Relaxed surfaces of CaTe (F-43m)

Miller indices refer to the conventional cell with roughly a = 7.0 Å. A slab's termination, or an adsorbate's site, needn't be the most stable one. Unless it was free, the lattice is the bulk crystal's, which may come from another functional.

A (110) slab (6 Ca and 6 Te atoms), relaxed in r2SCAN+rVV10:
12
Lattice="4.9812 0 0 0 7.0444 0 0 0 27.4729" pbc="T T F"
Te 2.491 1.808 7.385
Ca 0 0.262 7.856
Ca 2.491 3.442 9.92
Te 0 5.213 10.041
Te 2.491 1.683 12.434
Ca 0 6.963 12.547
Ca 2.491 3.441 14.926
Te 0 5.205 15.039
Te 2.491 1.69 17.431
Ca 0 6.965 17.552
Ca 2.491 3.784 19.617
Te 0 5.331 20.088

A (110) slab (12 Ca and 12 Te atoms), relaxed in r2SCAN+rVV10:
24
Lattice="4.9812 0 0 0 14.0889 0 0 0 29.9635" pbc="T T F"
Te 2.491 1.877 7.512
Ca 0 0.476 8.163
Ca 2.491 3.88 9.833
Te 0 5.631 9.857
Te 0 12.021 9.972
Ca 2.491 10.288 10.232
Te 2.491 1.712 12.235
Ca 0 14.049 12.412
Ca 0 6.816 12.564
Te 2.491 8.659 12.695
Ca 2.491 3.176 14.982
Te 0 4.933 14.982
Ca 2.491 10.633 14.982
Te 0 12.413 14.982
Te 2.491 8.659 17.268
Ca 0 6.816 17.399
Ca 0 14.049 17.552
Te 2.491 1.712 17.728
Ca 2.491 10.288 19.731
Te 0 12.021 19.991
Ca 2.491 3.88 20.131
Te 0 5.631 20.107
Ca 0 0.476 21.801
Te 2.491 1.877 22.452

A (210) slab (20 Ca and 20 Te atoms), relaxed in r2SCAN+rVV10 with the first 18 atoms held:
40
Lattice="8.6276 0 0 -2.8759 12.8613 0 0 0 30.7718" pbc="T T F"
Ca 4.314 5.788 12.236
Ca -1.438 12.218 12.236
Te 0 1.929 13.023
Te 2.876 8.36 13.023
Ca 5.752 1.286 13.811
Ca 0 7.717 13.811
Te 4.314 3.858 14.598
Te -1.438 10.289 14.598
Ca 1.438 3.215 15.386
Ca 4.314 9.646 15.386
Te 0 5.788 16.174
Te 2.876 12.218 16.174
Ca 5.752 5.145 16.961
Ca 0 11.575 16.961
Te 1.438 1.286 17.749
Te 4.314 7.717 17.749
Ca 7.19 0.643 18.536
Ca 1.438 7.074 18.536
Ca 4.017 12.241 7.871
Te 1.854 10.114 8.063
Te 6.959 2.316 8.278
Ca -0.507 8.774 9.372
Ca 4.251 2.173 9.51
Te 6.022 10.935 9.725
Te 2.718 4.66 9.942
Ca -0.108 3.79 10.527
Ca 3.186 10.278 10.77
Te -1.401 6.55 11.307
Te 1.487 12.747 11.526
Te -0.376 9.391 18.917
Te 5.775 3.402 19.543
Ca 5.422 9.356 19.969
Ca 2.747 2.614 20.267
Te 3.487 11.54 20.881
Te 1.452 5.326 20.99
Ca 7.166 5.762 21.123
Ca 0.575 10.475 21.562
Te 2.21 0.275 22.258
Te -1.909 8.588 22.66
Ca 5.675 11.458 22.965

A (331) slab (10 Ca and 10 Te atoms), relaxed in r2SCAN+rVV10 with the first 8 atoms held:
20
Lattice="4.9812 0 0 2.4906 10.8562 0 0 0 29.969" pbc="T T F"
Te 2.491 2.857 12.358
Ca 4.981 1.143 12.762
Te 4.981 6.857 13.974
Ca 2.491 5.142 14.378
Te 0 0 15.591
Ca 4.981 9.142 15.995
Te 2.491 4 17.207
Ca 4.981 2.286 17.611
Te 2.491 1.416 7.622
Ca 2.491 10.851 8.246
Te 4.981 5.612 9.06
Ca 2.491 3.933 9.332
Ca 4.981 7.803 11.012
Te 2.491 9.557 11.01
Te 4.981 8.055 18.881
Ca 2.491 6.356 19.109
Ca 4.981 10.488 20.511
Te 4.981 1.307 20.652
Ca 4.981 4.136 21.805
Te 2.491 5.685 22.092

A (211) slab (22 Ca and 22 Te atoms), relaxed in r2SCAN+rVV10 with the first 24 atoms held:
44
Lattice="9.9623 0 0 0 12.2013 0 0 0 30.8373" pbc="T T F"
Te 0 1.017 11.824
Te 4.981 1.017 11.824
Ca 0 4.067 11.824
Ca 4.981 4.067 11.824
Ca 2.491 0 13.262
Ca 7.472 0 13.262
Te 2.491 9.151 13.262
Te 7.472 9.151 13.262
Te 0 5.084 14.7
Te 4.981 5.084 14.7
Ca 0 8.134 14.7
Ca 4.981 8.134 14.7
Te 2.491 1.017 16.138
Te 7.472 1.017 16.138
Ca 2.491 4.067 16.138
Ca 7.472 4.067 16.138
Ca 0 0 17.576
Ca 4.981 0 17.576
Te 0 9.151 17.576
Te 4.981 9.151 17.576
Te 2.491 5.084 19.014
Te 7.472 5.084 19.014
Ca 2.491 8.134 19.014
Ca 7.472 8.134 19.014
Te 5.86 1.485 7.606
Ca 5.245 4.292 8.309
Te 5.35 9.539 9.222
Te 0.206 9.824 9.203
Ca 3.83 12.124 9.169
Ca 7.792 11.912 9.356
Te 2.701 5.062 10.045
Te 7.453 5.08 10.266
Ca 2.652 8.26 10.291
Ca 7.825 8.166 10.367
Te 9.79 0.897 20.516
Te 5.104 1.104 20.535
Ca 0.093 3.995 20.526
Ca 4.635 4.214 20.858
Ca 7.414 11.45 21.449
Ca 2.505 12.079 21.531
Te 3.268 9.216 21.78
Te 8.382 8.671 21.91
Ca 1.102 7.376 22.715
Te 2.059 4.491 22.875
